Relaxed structures: P4/nmm CuMnAs(001) on Pnma IrGe(001)

4 cells of CuMnAs(001) on 3 of IrGe(001), with [110] along [100]; the film is strained by +4.1% and −0.3% in the plane and −2.1% along its normal. The learned potential PET-MAD placed the film on the substrate, for up to three pairs of terminations. DFT then relaxed up to 6 Å on each side of the interface, with the rest of the substrate held and the rest of the film rigid, and the same atoms of each slab alone.

The interface (16 As, 16 Cu, 24 Ge, 24 Ir and 16 Mn atoms), relaxed in r2SCAN+rVV10:
96
Lattice="0 5.5598 0 -10.6524 0 0 0 0 38.4" pbc="T T F"
Ge -9.763 1.665 7.43
Ge -6.212 1.665 7.43
Ge -2.662 1.665 7.43
Ir -7.991 0.021 8.135
Ir -4.441 0.021 8.135
Ir -0.89 0.021 8.135
Ir -7.989 2.823 8.572
Ir -4.438 2.823 8.572
Ir -0.887 2.823 8.572
Ge -9.765 4.479 9.396
Ge -6.214 4.479 9.396
Ge -2.663 4.479 9.396
Ge -7.99 1.095 10.369
Ge -4.439 1.095 10.369
Ge -0.888 1.095 10.369
Ir -9.766 2.783 11.181
Ir -6.215 2.783 11.181
Ir -2.665 2.783 11.181
Ir -9.765 0.006 11.699
Ir -6.215 0.006 11.699
Ir -2.664 0.006 11.699
Ge -7.989 3.842 12.531
Ge -4.439 3.842 12.531
Ge -0.888 3.842 12.531
Ge -9.765 1.717 13.503
Ge -6.214 1.717 13.503
Ge -2.663 1.717 13.503
Ir -8.01 0 14.334
Ir -4.439 0.017 14.279
Ir -0.867 0 14.334
Ir -4.439 2.808 14.823
Ir -7.997 2.795 14.866
Ir -0.88 2.795 14.867
Ge -6.199 4.532 15.636
Ge -2.678 4.532 15.637
Ge -9.765 4.509 15.699
Ge -4.438 1.066 16.546
Ge -7.995 1.113 16.625
Ge -0.883 1.113 16.625
Ir -6.083 2.835 17.421
Ir -2.795 2.836 17.422
Ir -9.765 2.785 17.509
Ir -6.191 0.177 17.982
Ir -2.687 0.177 17.984
Ir -9.765 0.126 18.069
Ge -7.912 4.006 18.433
Ge -0.965 4.007 18.431
Ge -4.44 3.994 18.772
Cu -8.499 2.072 19.816
Cu -0.391 2.07 19.81
Cu -5.908 2.077 19.928
Cu -2.979 2.077 19.929
Cu -8.405 5.213 20.388
Cu -0.488 5.215 20.387
Cu -5.806 5.142 20.469
Cu -3.085 5.144 20.47
As -7.152 3.611 21.746
As -1.74 3.613 21.747
As -9.773 1.029 21.828
As -4.446 1.085 21.795
Mn -9.773 3.7 22.222
Mn -4.446 3.668 22.21
Mn -7.11 1.045 22.25
Mn -1.782 1.047 22.251
Mn -9.773 0.981 24.33
Mn -4.447 1.015 24.292
Mn -7.116 3.749 24.266
Mn -1.778 3.75 24.266
As -7.111 0.976 24.741
As -1.783 0.976 24.741
As -9.773 3.764 24.737
As -4.447 3.78 24.722
Cu -8.442 2.377 26.365
Cu -5.779 2.377 26.365
Cu -3.116 2.377 26.365
Cu -0.453 2.377 26.365
Cu -8.442 5.157 26.365
Cu -5.779 5.157 26.365
Cu -3.116 5.157 26.365
Cu -0.453 5.157 26.365
As -9.773 0.988 27.986
As -4.447 0.988 27.986
As -7.11 3.767 27.986
As -1.784 3.767 27.986
Mn -7.11 0.988 28.45
Mn -1.784 0.988 28.45
Mn -9.773 3.767 28.45
Mn -4.447 3.767 28.45
Mn -9.773 0.988 30.418
Mn -4.447 0.988 30.418
Mn -7.11 3.767 30.418
Mn -1.784 3.767 30.418
As -7.11 0.988 30.882
As -1.784 0.988 30.882
As -9.773 3.767 30.882
As -4.447 3.767 30.882

The strained slab of P4/nmm CuMnAs(001) alone (16 As, 16 Cu and 16 Mn atoms), relaxed in r2SCAN+rVV10:
48
Lattice="0 5.5598 0 -10.6524 0 0 0 0 24" pbc="T T F"
Cu -8.444 2.481 6.798
Cu -5.781 2.48 6.798
Cu -3.118 2.481 6.798
Cu -0.455 2.48 6.798
Cu -8.444 5.26 6.798
Cu -5.781 5.261 6.798
Cu -3.118 5.26 6.798
Cu -0.455 5.261 6.798
As -9.776 1.091 8.242
As -4.449 1.091 8.242
As -7.113 3.87 8.242
As -1.786 3.87 8.242
Mn -7.113 1.09 8.669
Mn -1.787 1.09 8.669
Mn -9.776 3.87 8.669
Mn -4.45 3.87 8.669
Mn -9.777 1.092 10.743
Mn -4.451 1.092 10.743
Mn -7.114 3.872 10.743
Mn -1.788 3.872 10.743
As -7.114 1.092 11.177
As -1.788 1.092 11.177
As -9.777 3.872 11.177
As -4.451 3.872 11.177
Cu -8.446 2.482 12.81
Cu -5.782 2.482 12.81
Cu -3.119 2.482 12.81
Cu -0.456 2.482 12.81
Cu -8.446 5.262 12.81
Cu -5.782 5.262 12.81
Cu -3.119 5.262 12.81
Cu -0.456 5.262 12.81
As -9.777 1.092 14.431
As -4.451 1.092 14.431
As -7.114 3.872 14.431
As -1.788 3.872 14.431
Mn -7.114 1.092 14.895
Mn -1.788 1.092 14.895
Mn -9.777 3.872 14.895
Mn -4.451 3.872 14.895
Mn -9.777 1.092 16.863
Mn -4.451 1.092 16.863
Mn -7.114 3.872 16.863
Mn -1.788 3.872 16.863
As -7.114 1.092 17.327
As -1.788 1.092 17.327
As -9.777 3.872 17.327
As -4.451 3.872 17.327
